Tetragonal Cs2VIBr5 from first principles

Cs2VIBr5 was built from Cs2VBr6 (Fm-3m; itself a constructed crystal) by replacing 16.7% of the Br by I in an ordered pattern.

Structure relaxed by PBEsol in the program GPAW. Relaxed separately: the machine-learned potential PET-OMat-S and r2SCAN (VASP).

Computing times, on virtual CPUs of a shared Intel Xeon server
Method | k-points | One run
PBEsol (GPAW) | 5×5×5 | 3.7 min on 4 CPUs
r2SCAN (VASP) | 5×5×5 | not given
HSE06 (VASP) | 3×3×3 | not given
PET-OMat-S | n/a | under 1 s on 1 CPU
PBEsol+DMFT (w2dynamics) | 6×6×6 | not given
One run is the wall time to compute the 9-atom cell from scratch, at fixed geometry with those k-points, plus any analysis of its bands, orbitals and charges, which differs between methods. DMFT's k-points and times are for primitive cells, which can have fewer atoms, and one run covers its bands and all the iterations of its loop.

The formation energy's elemental references include the Br2 molecule and the I2 molecule. The density of states is a broadened average over interpolated bands, and can be 20% or more from the value at the Fermi level itself. Bulk Cs2VIBr5 was computed with parallel spins. At its relaxed geometry under PBEsol, one antiparallel start ends about 35 meV per magnetic atom higher, and no other order was tried.

data_Cs2VIBr5
_symmetry_space_group_name_H-M 'I4mm'
_symmetry_Int_Tables_number 107
_cell_length_a 7.64
_cell_length_b 7.64
_cell_length_c 10.445
_cell_angle_alpha 90
_cell_angle_beta 90
_cell_angle_gamma 90
loop_
_atom_site_label
_atom_site_fract_x
_atom_site_fract_y
_atom_site_fract_z
V1 0 0 0.9948
I1 0 0 0.2554
Br1 0 0 0.759
Br2 0.2709 0.2709 0.4986
Cs1 0 0.5 0.2481

At 0 K, PET-OMat-S finds no imaginary vibration in a supercell of 72 atoms.

Property | Method and value
Formation energy (eV/atom) | PBEsol gives −1.397, PET-OMat-S gives −1.370, r2SCAN gives −1.567
Spin moment per atom (μB) | PBEsol gives 0.11, r2SCAN gives 0.11
Volume per atom (Å³) | PBEsol gives 33.88, PET-OMat-S gives 38.73, r2SCAN gives 36.17
Bulk modulus (GPa) | PET-OMat-S gives 7
Density of states within 0.4 eV of E_F (states/eV per atom) | PBEsol gives 0.50, r2SCAN gives 0.51

It has no band gap in PBEsol, and the states at the Fermi level are mainly V d. Dynamical mean-field theory (PBEsol+DMFT in w2dynamics; U = 5.8 eV and J = 0.64 eV on V d; a static U of 3 eV on Br p and 3 eV on I p) describes the paramagnet at 600 K. Such results depend on U and J, and some true Mott insulators stay metals. The paramagnet is a bad metal, in which d electrons of V scatter too strongly to form quasiparticles, so it has no mass enhancement. It has unscreened d moments of up to 1.1 μB.